Relaxed structures from a DFT study of these cases:
- dicarbonyl(cyclopentadienyl)(ethyl)ruthenium adsorbed on AlN(0001), with NH2 on three in four of the top Al atoms and NH3 on the rest
- the reaction RuCpEt(CO)2 → Ru(C5H5)Et(CO)* + CO (RuCpEt(CO)2 = dicarbonyl(cyclopentadienyl)(ethyl)ruthenium) on AlN(0001), with NH2 on three in four of the top Al atoms and NH3 on the rest
- the reaction N-H* + RuCpEt(CO)2 → N-Ru(C5H5)(CO)2* + C2H6 (RuCpEt(CO)2 = dicarbonyl(cyclopentadienyl)(ethyl)ruthenium) on AlN(0001), with NH2 on three in four of the top Al atoms and NH3 on the rest

They can include metastable forms and reference structures, such as a clean host or a free molecule. Learned potentials proposed many of the starting structures, and made any amorphous part.

A slab (Al48C9H46N60O2Ru), relaxed in r2SCAN+rVV10 with the first 57 atoms held:
166
Lattice="10.7517 0 0 -5.3759 9.3113 0 0 0 32.5" pbc="T T F"
H 1.787 0.009 6
H -0.886 1.552 6
H 1.786 3.095 6
H 7.163 3.113 6
H 4.49 4.656 6
H 1.787 6.216 6
H 7.163 6.199 6
H -0.885 7.759 6
H 1.787 9.303 6
N 7.169 0.002 7.022
N 4.48 1.552 7.023
N 9.854 1.552 7.022
N 1.793 3.106 7.022
N 7.169 3.103 7.022
N -0.896 4.656 7.023
N 4.478 4.656 7.022
N -3.583 6.209 7.023
N 1.793 6.206 7.022
N -0.897 7.76 7.023
N 4.48 7.759 7.023
N -3.583 9.31 7.023
Al 3.621 0.063 7.587
Al 0.896 1.552 7.617
Al 6.199 1.552 7.587
Al 3.62 3.04 7.587
Al -1.755 3.167 7.587
Al 0.823 4.656 7.587
Al 6.272 4.656 7.617
Al -1.755 6.144 7.587
Al 3.62 6.271 7.587
Al 0.896 7.76 7.617
Al 6.199 7.759 7.587
Al 3.621 9.248 7.587
N 3.584 0 9.482
N 8.96 0 9.482
N 0.896 1.552 9.482
N 6.272 1.552 9.482
N -1.792 3.104 9.482
N 3.584 3.104 9.482
N 0.896 4.656 9.482
N 6.272 4.656 9.482
N -1.792 6.208 9.482
N 3.584 6.208 9.482
N -4.48 7.759 9.482
N 0.896 7.759 9.482
Al 1.792 0 10.07
Al 7.168 0 10.07
Al -0.896 1.552 10.07
Al 4.48 1.552 10.07
Al 1.792 3.104 10.07
Al 7.168 3.104 10.07
Al -0.896 4.656 10.07
Al 4.48 4.656 10.07
Al -3.584 6.208 10.07
Al 1.792 6.208 10.07
Al -0.896 7.759 10.07
Al 4.48 7.759 10.07
N 1.79 0.007 11.946
N 7.162 6.203 11.946
N -0.89 7.757 11.945
N 7.165 -0.001 11.952
N -0.892 1.548 11.952
N 4.48 1.554 11.958
N 1.787 3.102 11.951
N 7.169 3.109 11.951
N -0.894 4.654 11.957
N 4.483 4.652 11.951
N 1.795 6.213 11.951
N 4.478 7.759 11.959
Al 8.954 0.003 12.569
Al 0.895 1.554 12.585
Al 6.278 1.557 12.565
Al 3.576 3.108 12.566
Al 8.961 3.096 12.566
Al 0.904 4.661 12.565
Al 6.27 4.654 12.582
Al -1.798 6.211 12.55
Al 3.586 6.199 12.568
Al -4.473 7.763 12.555
Al 0.898 7.76 12.579
Al -1.793 9.305 12.552
N 6.275 1.565 14.449
N -1.783 3.094 14.449
N 0.903 4.675 14.45
N -1.804 6.209 14.425
N -4.469 7.768 14.43
N -1.79 9.299 14.427
N 0.896 1.554 14.465
N 3.564 3.101 14.45
N 6.27 4.655 14.461
N 3.599 6.193 14.453
N 0.897 7.76 14.457
N 3.572 9.307 14.456
Al 4.474 1.547 14.964
Al -0.898 4.662 14.964
Al 4.49 7.757 14.975
Al 1.802 0.005 15.067
Al 7.152 0.006 15.087
Al 9.857 1.537 15.096
Al 1.77 3.112 15.088
Al 7.179 3.114 15.088
Al 4.486 4.631 15.09
Al 1.809 6.227 15.08
Al 7.161 6.212 15.062
Al -0.897 7.748 15.052
N 6.988 0.046 16.934
N 1.887 0.088 16.931
N 9.902 1.405 16.935
N 4.439 1.474 16.897
N 1.591 3.164 16.93
N 7.321 3.212 16.931
N 4.548 4.442 16.93
N -0.926 4.746 16.898
N 7.054 6.225 16.926
N 1.954 6.365 16.92
N -0.863 7.638 16.917
N 4.592 7.74 16.905
H 1.045 0.566 17.249
H 5.249 0.901 17.183
H 3.544 1.024 17.182
H -1.82 4.344 17.211
H 7.091 5.255 17.238
H -0.866 5.753 17.156
H 5.425 7.174 17.176
H -0.03 8.136 17.229
H 4.709 8.705 17.233
H 4.528 2.43 17.255
H -0.139 4.197 17.258
H 3.723 7.348 17.279
H 7.256 0.886 17.425
H 7.999 2.613 17.383
H 1.824 4.018 17.415
H 3.708 4.211 17.441
H 2.603 5.744 17.381
H -2.909 6.662 17.386
H -1.627 8.143 17.355
H -3.534 8.502 17.4
H 1.967 8.547 17.428
H 9.137 1.071 17.499
H -0.299 2.074 17.456
H 1.899 2.385 17.498
H 6.476 3.274 17.483
H 5.099 5.077 17.493
H 1.144 6.481 17.514
H -1.012 6.54 19.373
H -0.412 9.138 19.37
O 3.524 9.122 19.698
O 2.645 4.866 19.779
C 2.197 5.832 20.227
C -0.746 7.12 20.243
C 2.74 8.423 20.175
C -0.432 8.497 20.238
Ru 1.433 7.359 20.928
C -0.638 6.646 21.592
C -0.129 8.891 21.583
H 5.506 0.574 21.911
H -0.83 5.639 21.929
H 4.292 5.866 21.93
H 4.664 7.585 21.891
C -0.274 7.746 22.409
C 4.15 6.809 22.462
C 2.682 7.131 22.666
H 2.576 8.071 23.214
H 2.203 6.346 23.257
H 4.667 6.719 23.425
H -0.093 7.71 23.472

A slab (Al48C8H46N60ORu), relaxed in r2SCAN+rVV10 with the first 57 atoms held:
164
Lattice="10.7517 0 0 -5.3759 9.3113 0 0 0 32.5" pbc="T T F"
H 1.787 0.009 6
H -0.886 1.552 6
H 1.786 3.095 6
H 7.163 3.113 6
H 4.49 4.656 6
H 1.787 6.216 6
H 7.163 6.199 6
H -0.885 7.759 6
H 1.787 9.303 6
N 7.169 0.002 7.022
N 4.48 1.552 7.023
N 9.854 1.552 7.022
N 1.793 3.106 7.022
N 7.169 3.103 7.022
N -0.896 4.656 7.023
N 4.478 4.656 7.022
N -3.583 6.209 7.023
N 1.793 6.206 7.022
N -0.897 7.76 7.023
N 4.48 7.759 7.023
N -3.583 9.31 7.023
Al 3.621 0.063 7.587
Al 0.896 1.552 7.617
Al 6.199 1.552 7.587
Al 3.62 3.04 7.587
Al -1.755 3.167 7.587
Al 0.823 4.656 7.587
Al 6.272 4.656 7.617
Al -1.755 6.144 7.587
Al 3.62 6.271 7.587
Al 0.896 7.76 7.617
Al 6.199 7.759 7.587
Al 3.621 9.248 7.587
N 3.584 0 9.482
N 8.96 0 9.482
N 0.896 1.552 9.482
N 6.272 1.552 9.482
N -1.792 3.104 9.482
N 3.584 3.104 9.482
N 0.896 4.656 9.482
N 6.272 4.656 9.482
N -1.792 6.208 9.482
N 3.584 6.208 9.482
N -4.48 7.759 9.482
N 0.896 7.759 9.482
Al 1.792 0 10.07
Al 7.168 0 10.07
Al -0.896 1.552 10.07
Al 4.48 1.552 10.07
Al 1.792 3.104 10.07
Al 7.168 3.104 10.07
Al -0.896 4.656 10.07
Al 4.48 4.656 10.07
Al -3.584 6.208 10.07
Al 1.792 6.208 10.07
Al -0.896 7.759 10.07
Al 4.48 7.759 10.07
N -0.891 1.55 11.949
N 1.786 3.103 11.948
N 7.169 3.107 11.948
N 4.484 4.651 11.946
N -0.892 7.758 11.947
N 1.796 0.008 11.95
N 4.477 1.55 11.962
N -0.896 4.657 11.961
N 1.791 6.215 11.952
N 7.167 6.203 11.95
N 4.48 7.76 11.952
N 1.785 9.307 11.953
Al -4.473 7.764 12.549
Al 8.956 0.003 12.56
Al 0.896 1.555 12.582
Al 6.276 1.557 12.562
Al 3.574 3.108 12.563
Al 8.96 3.096 12.567
Al 0.903 4.66 12.564
Al 6.27 4.652 12.577
Al -1.792 6.216 12.564
Al 3.586 6.2 12.557
Al 0.889 7.759 12.588
Al -1.789 9.298 12.572
N 6.272 1.567 14.442
N 3.562 3.103 14.444
N 0.903 4.673 14.445
N 3.599 6.195 14.434
N -4.472 7.771 14.419
N 3.575 9.307 14.44
N 0.897 1.556 14.46
N -1.785 3.095 14.45
N 6.269 4.652 14.453
N -1.793 6.219 14.451
N 0.879 7.757 14.472
N -1.779 9.286 14.463
Al 4.474 1.554 14.968
Al -0.894 4.662 14.97
Al 7.155 6.214 15.045
Al 4.487 7.757 14.965
Al 1.794 0.005 15.062
Al 7.156 0.007 15.064
Al 9.858 1.536 15.091
Al 1.77 3.114 15.089
Al 7.176 3.112 15.085
Al 4.482 4.639 15.077
Al 1.814 6.223 15.067
Al -0.895 7.736 15.133
N 1.865 0.084 16.922
N 7.001 0.067 16.89
N 9.863 1.363 16.932
N 4.407 1.58 16.9
N 1.581 3.148 16.923
N 7.269 3.211 16.934
N 4.515 4.473 16.922
N -0.95 4.65 16.893
N 7.038 6.228 16.888
N 1.917 6.414 16.888
N 4.567 7.727 16.894
N -0.904 7.797 17.099
H 1.015 0.544 17.247
H 3.516 1.152 17.209
H 4.483 2.563 17.204
H -0.18 4.053 17.221
H -1.854 4.237 17.17
H 7.069 5.261 17.204
H 5.406 7.166 17.155
H 3.693 7.314 17.24
H -0.056 8.366 17.232
H 4.663 8.694 17.226
H 5.193 1.041 17.266
H -1.656 8.462 17.289
H 7.114 0.933 17.393
H 9.02 1.052 17.393
H 7.891 2.599 17.442
H 3.635 4.309 17.392
H -0.88 5.563 17.355
H -2.932 6.655 17.376
H 1.088 6.681 17.403
H -3.543 8.487 17.369
H -0.402 2.034 17.509
H 1.825 2.348 17.49
H 6.408 3.34 17.451
H 1.733 3.977 17.479
H 5.051 5.129 17.476
H 2.41 5.754 17.469
H 1.964 8.61 17.451
H 5.626 0.141 18.968
H -4.069 7.674 19.187
H 7.408 5.102 19.439
C 0.411 5.953 19.444
Ru -0.971 7.111 19.441
H 2.289 7.972 19.409
O 1.229 5.129 19.6
C 0.301 8.78 19.828
C -3.317 7.3 19.863
C -2.924 5.937 19.977
C 1.754 8.517 20.193
H 7.68 0.138 20.38
H 5.202 0.007 20.655
C -2.587 8.083 20.778
H -2.682 9.15 20.913
C -1.905 5.887 20.969
H 1.832 7.909 21.097
H -1.407 4.996 21.321
C -1.678 7.216 21.469
H -1.019 7.488 22.278

A slab (Al48C8H46N60ORu), relaxed in r2SCAN+rVV10 with the first 57 atoms held:
164
Lattice="10.7517 0 0 -5.3759 9.3113 0 0 0 32.5" pbc="T T F"
H 1.787 0.009 6
H -0.886 1.552 6
H 1.786 3.095 6
H 7.163 3.113 6
H 4.49 4.656 6
H 1.787 6.216 6
H 7.163 6.199 6
H -0.885 7.759 6
H 1.787 9.303 6
N 7.169 0.002 7.022
N 4.48 1.552 7.023
N 9.854 1.552 7.022
N 1.793 3.106 7.022
N 7.169 3.103 7.022
N -0.896 4.656 7.023
N 4.478 4.656 7.022
N -3.583 6.209 7.023
N 1.793 6.206 7.022
N -0.897 7.76 7.023
N 4.48 7.759 7.023
N -3.583 9.31 7.023
Al 3.621 0.063 7.587
Al 0.896 1.552 7.617
Al 6.199 1.552 7.587
Al 3.62 3.04 7.587
Al -1.755 3.167 7.587
Al 0.823 4.656 7.587
Al 6.272 4.656 7.617
Al -1.755 6.144 7.587
Al 3.62 6.271 7.587
Al 0.896 7.76 7.617
Al 6.199 7.759 7.587
Al 3.621 9.248 7.587
N 3.584 0 9.482
N 8.96 0 9.482
N 0.896 1.552 9.482
N 6.272 1.552 9.482
N -1.792 3.104 9.482
N 3.584 3.104 9.482
N 0.896 4.656 9.482
N 6.272 4.656 9.482
N -1.792 6.208 9.482
N 3.584 6.208 9.482
N -4.48 7.759 9.482
N 0.896 7.759 9.482
Al 1.792 0 10.07
Al 7.168 0 10.07
Al -0.896 1.552 10.07
Al 4.48 1.552 10.07
Al 1.792 3.104 10.07
Al 7.168 3.104 10.07
Al -0.896 4.656 10.07
Al 4.48 4.656 10.07
Al -3.584 6.208 10.07
Al 1.792 6.208 10.07
Al -0.896 7.759 10.07
Al 4.48 7.759 10.07
N 1.796 0.007 11.949
N 1.786 3.101 11.946
N 7.169 3.107 11.949
N 4.484 4.652 11.946
N -0.891 7.758 11.946
N -0.892 1.55 11.951
N 4.479 1.55 11.963
N -0.898 4.657 11.958
N 1.791 6.216 11.951
N 7.166 6.204 11.951
N 4.479 7.761 11.953
N 1.786 9.306 11.953
Al 8.954 0.003 12.565
Al 0.896 1.553 12.582
Al 6.279 1.555 12.565
Al 3.575 3.109 12.56
Al 8.96 3.097 12.567
Al 0.902 4.659 12.557
Al 6.271 4.652 12.577
Al -1.792 6.217 12.562
Al 3.586 6.201 12.557
Al -4.474 7.765 12.552
Al 0.889 7.76 12.589
Al -1.79 9.298 12.57
N 6.278 1.563 14.447
N 3.563 3.107 14.44
N 0.902 4.668 14.433
N -1.793 6.221 14.448
N 3.599 6.197 14.435
N -4.474 7.772 14.424
N 3.573 9.308 14.447
N 0.897 1.552 14.461
N -1.783 3.099 14.451
N 6.269 4.651 14.454
N 0.88 7.757 14.474
N -1.782 9.288 14.46
Al 4.477 1.555 14.957
Al -0.89 4.667 14.967
Al 7.155 6.214 15.043
Al 4.485 7.757 14.972
Al 1.795 0.004 15.073
Al 7.157 0.002 15.083
Al 9.858 1.538 15.089
Al 1.769 3.111 15.079
Al 7.178 3.113 15.086
Al 4.482 4.642 15.076
Al 1.812 6.216 15.06
Al -0.896 7.739 15.129
N 7.012 0.046 16.916
N 1.867 0.11 16.932
N 9.868 1.378 16.93
N 4.404 1.609 16.876
N 1.574 3.183 16.917
N 7.287 3.216 16.935
N 4.534 4.491 16.922
N -0.927 4.668 16.893
N 7.05 6.24 16.887
N 1.889 6.361 16.876
N 4.585 7.745 16.903
N -0.91 7.824 17.087
H 1.028 0.596 17.246
H 3.509 1.191 17.187
H 4.484 2.596 17.17
H -0.152 4.068 17.208
H -1.828 4.245 17.161
H 7.104 5.278 17.216
H 5.426 7.184 17.159
H -0.054 8.385 17.211
H 4.699 8.716 17.218
H 5.171 1.074 17.281
H 3.727 7.351 17.295
H -1.652 8.502 17.263
H 7.124 0.904 17.433
H 9.038 1.055 17.404
H 7.911 2.587 17.419
H 1.771 4.068 17.366
H 3.668 4.354 17.423
H -0.857 5.577 17.366
H 1.065 6.581 17.421
H -2.923 6.697 17.351
H -3.53 8.546 17.442
H -0.389 2.051 17.499
H 1.881 2.433 17.521
H 6.432 3.331 17.464
H 5.112 5.125 17.458
H 2.508 5.839 17.475
H 1.955 8.571 17.469
H 5.597 0.328 18.982
H -2.68 4.726 19.109
H -3.995 7.075 19.342
H 3.904 0.518 19.447
Ru -0.894 7.237 19.443
C 0.894 7.014 19.606
C 4.844 0.013 19.706
C -2.424 5.531 19.779
C -3.142 6.771 19.928
O 2.023 6.87 19.873
C -1.399 5.521 20.752
H -0.692 4.723 20.923
C -2.565 7.497 20.981
C 5.308 0.441 21.09
H 5.488 1.523 21.135
H -2.87 8.478 21.311
H 0.865 9.256 21.368
C -1.455 6.756 21.488
H 4.577 0.212 21.868
H -0.832 7.029 22.324

A slab (Al48C7H40N60O2Ru), relaxed in r2SCAN+rVV10 with the first 57 atoms held:
158
Lattice="10.7517 0 0 -5.3759 9.3113 0 0 0 32.5" pbc="T T F"
H 1.787 0.009 6
H -0.886 1.552 6
H 1.786 3.095 6
H 7.163 3.113 6
H 4.49 4.656 6
H 1.787 6.216 6
H 7.163 6.199 6
H -0.885 7.759 6
H 1.787 9.303 6
N 7.169 0.002 7.022
N 4.48 1.552 7.023
N 9.854 1.552 7.022
N 1.793 3.106 7.022
N 7.169 3.103 7.022
N -0.896 4.656 7.023
N 4.478 4.656 7.022
N -3.583 6.209 7.023
N 1.793 6.206 7.022
N -0.897 7.76 7.023
N 4.48 7.759 7.023
N -3.583 9.31 7.023
Al 3.621 0.063 7.587
Al 0.896 1.552 7.617
Al 6.199 1.552 7.587
Al 3.62 3.04 7.587
Al -1.755 3.167 7.587
Al 0.823 4.656 7.587
Al 6.272 4.656 7.617
Al -1.755 6.144 7.587
Al 3.62 6.271 7.587
Al 0.896 7.76 7.617
Al 6.199 7.759 7.587
Al 3.621 9.248 7.587
N 3.584 0 9.482
N 8.96 0 9.482
N 0.896 1.552 9.482
N 6.272 1.552 9.482
N -1.792 3.104 9.482
N 3.584 3.104 9.482
N 0.896 4.656 9.482
N 6.272 4.656 9.482
N -1.792 6.208 9.482
N 3.584 6.208 9.482
N -4.48 7.759 9.482
N 0.896 7.759 9.482
Al 1.792 0 10.07
Al 7.168 0 10.07
Al -0.896 1.552 10.07
Al 4.48 1.552 10.07
Al 1.792 3.104 10.07
Al 7.168 3.104 10.07
Al -0.896 4.656 10.07
Al 4.48 4.656 10.07
Al -3.584 6.208 10.07
Al 1.792 6.208 10.07
Al -0.896 7.759 10.07
Al 4.48 7.759 10.07
N 1.788 3.1 11.945
N 7.168 3.109 11.948
N -0.889 7.76 11.94
N 1.787 -0.001 11.952
N 7.17 0 11.954
N 9.858 1.545 11.958
N 4.48 1.553 11.955
N -0.896 4.654 11.951
N 4.482 4.657 11.954
N 1.799 6.211 11.951
N 7.158 6.211 11.955
N 4.478 7.758 11.955
Al -1.795 6.215 12.543
Al 0.9 1.552 12.578
Al 6.277 1.557 12.561
Al 3.577 3.109 12.561
Al 8.958 3.097 12.56
Al 0.903 4.657 12.554
Al 6.271 4.655 12.579
Al 3.591 6.21 12.58
Al 0.898 7.759 12.569
Al 6.261 7.766 12.583
Al -1.794 9.305 12.553
Al 3.586 9.301 12.582
N 6.275 1.568 14.446
N -1.786 3.098 14.445
N 3.569 3.102 14.441
N 0.897 4.663 14.429
N -1.792 6.218 14.413
N 0.898 7.759 14.438
N -1.79 9.303 14.429
N 0.905 1.552 14.452
N 6.276 4.653 14.457
N 3.599 6.204 14.47
N 6.25 7.773 14.479
N 3.582 9.291 14.475
Al 4.475 1.551 14.969
Al -0.896 4.666 14.957
Al -3.581 6.218 15.035
Al 1.803 0.012 15.076
Al 7.152 0.002 15.059
Al -0.883 1.54 15.058
Al 1.774 3.11 15.083
Al 7.183 3.113 15.085
Al 4.486 4.634 15.077
Al 1.798 6.208 15.056
Al 4.458 7.744 15.119
Al -0.888 7.756 15.057
N 1.934 0.122 16.943
N 7.035 0.084 16.905
N 9.924 1.426 16.898
N 4.417 1.552 16.905
N 1.603 3.198 16.922
N 7.263 3.246 16.939
N 4.566 4.509 16.932
N -0.857 4.751 16.893
N -3.568 6.224 16.891
N 1.911 6.151 16.892
N -0.822 7.678 16.918
H 7.269 5.234 17.137
N 4.648 7.825 17.132
H 4.881 8.833 17.134
H 3.523 1.079 17.168
H 4.447 2.534 17.224
H -0.037 4.216 17.219
H -0.806 5.752 17.172
H 2.737 6.63 17.23
H 5.557 7.328 17.185
H 0.033 8.157 17.208
H 1.118 0.618 17.293
H 5.201 1.015 17.281
H 7.165 1.019 17.271
H 1.904 4.106 17.273
H -1.717 4.339 17.258
H 3.677 4.785 17.337
H 5.24 5.182 17.281
H -2.73 6.653 17.272
H 9.044 1.254 17.356
H -0.301 2.136 17.395
H 6.389 3.364 17.441
H 1.122 6.502 17.418
H -1.558 8.196 17.386
H -3.487 8.528 17.397
H 2.299 8.779 17.389
H 1.985 2.47 17.511
H 7.91 2.716 17.502
H 6.414 5.7 18.849
Ru 4.219 7.736 19.329
C 2.355 7.699 19.38
C 9.56 0.28 19.523
C 5.849 6.106 19.673
O 1.251 7.631 19.688
H 4.081 4.761 19.802
O 9.516 1.367 19.899
C 4.603 5.638 20.152
H -3.647 7.866 20.218
C 6.205 7.288 20.367
C 4.179 6.538 21.185
C 5.164 7.555 21.317
H 3.275 6.456 21.768
H 5.136 8.373 22.021

A slab (Al48C9H46N60O2Ru), relaxed in r2SCAN+rVV10 with the first 57 atoms held:
166
Lattice="10.7517 0 0 -5.3759 9.3113 0 0 0 32.5" pbc="T T F"
H 1.787 0.009 6
H -0.886 1.552 6
H 1.786 3.095 6
H 7.163 3.113 6
H 4.49 4.656 6
H 1.787 6.216 6
H 7.163 6.199 6
H -0.885 7.759 6
H 1.787 9.303 6
N 7.169 0.002 7.022
N 4.48 1.552 7.023
N 9.854 1.552 7.022
N 1.793 3.106 7.022
N 7.169 3.103 7.022
N -0.896 4.656 7.023
N 4.478 4.656 7.022
N -3.583 6.209 7.023
N 1.793 6.206 7.022
N -0.897 7.76 7.023
N 4.48 7.759 7.023
N -3.583 9.31 7.023
Al 3.621 0.063 7.587
Al 0.896 1.552 7.617
Al 6.199 1.552 7.587
Al 3.62 3.041 7.587
Al -1.755 3.167 7.587
Al 0.823 4.656 7.587
Al 6.272 4.656 7.617
Al -1.755 6.144 7.587
Al 3.62 6.271 7.587
Al 0.896 7.76 7.617
Al 6.199 7.759 7.587
Al 3.621 9.248 7.587
N 3.584 0 9.482
N 8.96 0 9.482
N 0.896 1.552 9.482
N 6.272 1.552 9.482
N -1.792 3.104 9.482
N 3.584 3.104 9.482
N 0.896 4.656 9.482
N 6.272 4.656 9.482
N -1.792 6.207 9.482
N 3.584 6.207 9.482
N -4.48 7.759 9.482
N 0.896 7.759 9.482
Al 1.792 0 10.07
Al 7.168 0 10.07
Al -0.896 1.552 10.07
Al 4.48 1.552 10.07
Al 1.792 3.104 10.07
Al 7.168 3.104 10.07
Al -0.896 4.656 10.07
Al 4.48 4.656 10.07
Al -3.584 6.207 10.07
Al 1.792 6.207 10.07
Al -0.896 7.759 10.07
Al 4.48 7.759 10.07
N 1.79 0.006 11.947
N 1.788 3.101 11.949
N 4.485 4.653 11.949
N 1.79 6.213 11.948
N 7.165 6.201 11.947
N -0.89 7.759 11.948
N 7.164 -0.001 11.954
N -0.893 1.552 11.953
N 4.481 1.553 11.957
N 7.168 3.106 11.955
N -0.896 4.654 11.958
N 4.478 7.761 11.957
Al 8.954 0.006 12.567
Al 0.894 1.553 12.583
Al 6.276 1.554 12.573
Al 3.578 3.107 12.562
Al 8.959 3.099 12.572
Al 0.903 4.658 12.561
Al 6.272 4.653 12.584
Al -1.795 6.212 12.557
Al 3.582 6.2 12.557
Al -4.473 7.759 12.551
Al 0.897 7.76 12.583
Al -1.794 9.307 12.557
N 3.573 3.107 14.441
N 0.905 4.663 14.442
N -1.795 6.213 14.435
N 3.585 6.197 14.436
N -4.472 7.756 14.425
N -1.795 9.305 14.432
N 8.952 0.001 14.453
N 0.893 1.553 14.463
N 6.27 1.56 14.462
N -1.786 3.1 14.46
N 6.272 4.652 14.465
N 0.9 7.76 14.463
Al 4.467 1.549 14.983
Al -0.892 4.666 14.978
Al 4.487 7.755 14.956
Al 7.157 0.003 15.09
Al 9.86 1.542 15.092
Al 1.782 3.104 15.078
Al 7.175 3.111 15.096
Al 4.483 4.646 15.073
Al -3.585 6.21 15.069
Al 1.8 6.216 15.073
Al -0.898 7.759 15.072
Al -3.583 9.307 15.067
N 1.828 0.039 16.921
N 7.031 0.031 16.933
N 9.885 1.404 16.937
N 4.366 1.557 16.921
N 1.679 3.147 16.938
N 7.271 3.21 16.942
N 4.502 4.545 16.935
N -0.839 4.732 16.916
N 7.111 6.212 16.938
N 1.882 6.276 16.944
N -0.868 7.704 16.934
N 4.526 7.672 16.885
H 0.957 0.465 17.238
H 3.476 1.093 17.195
H 4.385 2.541 17.239
H 0.006 4.22 17.226
H 7.201 5.233 17.222
H -0.8 5.73 17.199
H 5.373 7.136 17.151
H 3.666 7.19 17.192
H -0.063 8.261 17.226
H 5.15 1.035 17.315
H -1.686 4.305 17.296
H 5.33 4.97 17.337
H 1.084 6.773 17.328
H 4.584 8.611 17.288
H 7.14 0.907 17.421
H 9.044 1.072 17.386
H 1.61 2.227 17.359
H 7.957 2.638 17.414
H 2.496 3.544 17.389
H 3.737 5.04 17.379
H 1.801 5.351 17.355
H -2.831 6.655 17.36
H -1.65 8.171 17.379
H -3.547 8.446 17.379
H -0.43 2.096 17.53
H 6.44 3.245 17.516
H 2.032 8.604 17.513
H 5.896 6.628 19.205
H 3.196 6.656 19.262
O 7.872 1.318 19.751
O 1.387 1.319 19.887
C 5.272 6.745 20.082
C 3.858 6.759 20.111
C 8.682 0.616 20.185
C 0.551 0.616 20.252
Ru 4.594 8.8 20.869
C 5.742 6.899 21.427
C 3.442 6.922 21.474
H -3.977 6.914 21.739
H 2.424 6.951 21.827
H 0.026 2.568 22.022
H 9.018 2.524 22.057
C 4.611 6.991 22.275
C -0.834 2.174 22.567
C 9.956 0.662 22.677
H 0.1 0.348 23.221
H 9.085 0.304 23.233
H 4.634 7.137 23.344
H -0.826 2.636 23.562

A slab (Al48H36N60), relaxed in r2SCAN+rVV10 with the first 57 atoms held:
144
Lattice="10.7517 0 0 -5.3759 9.3113 0 0 0 32.5" pbc="T T F"
H 1.787 0.009 6
H -0.886 1.552 6
H 1.786 3.095 6
H 7.163 3.113 6
H 4.49 4.656 6
H 1.787 6.216 6
H 7.163 6.199 6
H -0.885 7.759 6
H 1.787 9.303 6
N 7.169 0.002 7.022
N 4.48 1.552 7.023
N 9.854 1.552 7.022
N 1.793 3.106 7.022
N 7.169 3.103 7.022
N -0.896 4.656 7.023
N 4.478 4.656 7.022
N -3.583 6.209 7.023
N 1.793 6.206 7.022
N -0.897 7.76 7.023
N 4.48 7.759 7.023
N -3.583 9.31 7.023
Al 3.621 0.063 7.587
Al 0.896 1.552 7.617
Al 6.199 1.552 7.587
Al 3.62 3.041 7.587
Al -1.755 3.167 7.587
Al 0.823 4.656 7.587
Al 6.272 4.656 7.617
Al -1.755 6.144 7.587
Al 3.62 6.271 7.587
Al 0.896 7.76 7.617
Al 6.199 7.759 7.587
Al 3.621 9.248 7.587
N 3.584 0 9.482
N 8.96 0 9.482
N 0.896 1.552 9.482
N 6.272 1.552 9.482
N -1.792 3.104 9.482
N 3.584 3.104 9.482
N 0.896 4.656 9.482
N 6.272 4.656 9.482
N -1.792 6.207 9.482
N 3.584 6.207 9.482
N -4.48 7.759 9.482
N 0.896 7.759 9.482
Al 1.792 0 10.07
Al 7.168 0 10.07
Al -0.896 1.552 10.07
Al 4.48 1.552 10.07
Al 1.792 3.104 10.07
Al 7.168 3.104 10.07
Al -0.896 4.656 10.07
Al 4.48 4.656 10.07
Al -3.584 6.207 10.07
Al 1.792 6.207 10.07
Al -0.896 7.759 10.07
Al 4.48 7.759 10.07
N 1.789 0.005 11.947
N 1.788 3.1 11.948
N 4.485 4.654 11.948
N 1.791 6.213 11.948
N 7.165 6.202 11.947
N -0.889 7.76 11.947
N -0.894 1.55 11.954
N 4.482 1.553 11.957
N 7.168 3.106 11.954
N -0.896 4.654 11.957
N 4.478 7.76 11.957
N 1.79 9.31 11.954
Al 8.955 0.003 12.571
Al 0.894 1.553 12.583
Al 6.277 1.554 12.571
Al 3.579 3.108 12.56
Al 8.959 3.099 12.571
Al 0.903 4.658 12.559
Al 6.272 4.653 12.583
Al -1.795 6.212 12.555
Al 3.583 6.201 12.559
Al -4.474 7.759 12.555
Al 0.898 7.76 12.583
Al -1.795 9.307 12.556
N 3.573 3.107 14.438
N 0.905 4.664 14.438
N -1.794 6.214 14.431
N 3.586 6.196 14.438
N -4.473 7.758 14.431
N -1.796 9.306 14.431
N 0.893 1.554 14.463
N 6.272 1.559 14.461
N -1.785 3.1 14.46
N 6.272 4.651 14.463
N 0.899 7.762 14.463
N 3.578 9.307 14.46
Al 4.467 1.55 14.976
Al -0.891 4.668 14.976
Al 4.488 7.749 14.976
Al 7.157 0.002 15.091
Al 9.86 1.541 15.09
Al 1.781 3.106 15.073
Al 7.176 3.112 15.092
Al 4.483 4.645 15.073
Al -3.583 6.21 15.069
Al 1.799 6.215 15.073
Al -0.899 7.759 15.069
Al -3.582 9.309 15.069
N 7.028 0.043 16.939
N 1.824 0.051 16.929
N 9.886 1.406 16.937
N 4.37 1.559 16.913
N 1.676 3.142 16.935
N 7.276 3.204 16.939
N 4.506 4.537 16.934
N -0.837 4.745 16.913
N 7.106 6.21 16.929
N 1.881 6.287 16.935
N -0.869 7.705 16.929
N 4.528 7.66 16.912
H 0.941 0.465 17.229
H 3.482 1.095 17.188
H 4.393 2.544 17.227
H 0.006 4.234 17.227
H 7.192 5.239 17.231
H -0.797 5.746 17.189
H 5.375 7.124 17.187
H 3.665 7.185 17.227
H -0.068 8.262 17.229
H 5.156 1.032 17.299
H 1.634 2.209 17.332
H -1.686 4.324 17.295
H 5.329 4.978 17.331
H 1.092 6.786 17.332
H 4.588 8.604 17.298
H 7.147 0.933 17.4
H 9.048 1.065 17.387
H 7.981 2.645 17.399
H 2.49 3.55 17.381
H 3.74 5.031 17.379
H 1.828 5.377 17.378
H -2.864 6.668 17.383
H -1.654 8.157 17.382
H -3.55 8.456 17.382
H -0.43 2.103 17.526
H 6.451 3.247 17.52
H 2.03 8.621 17.523
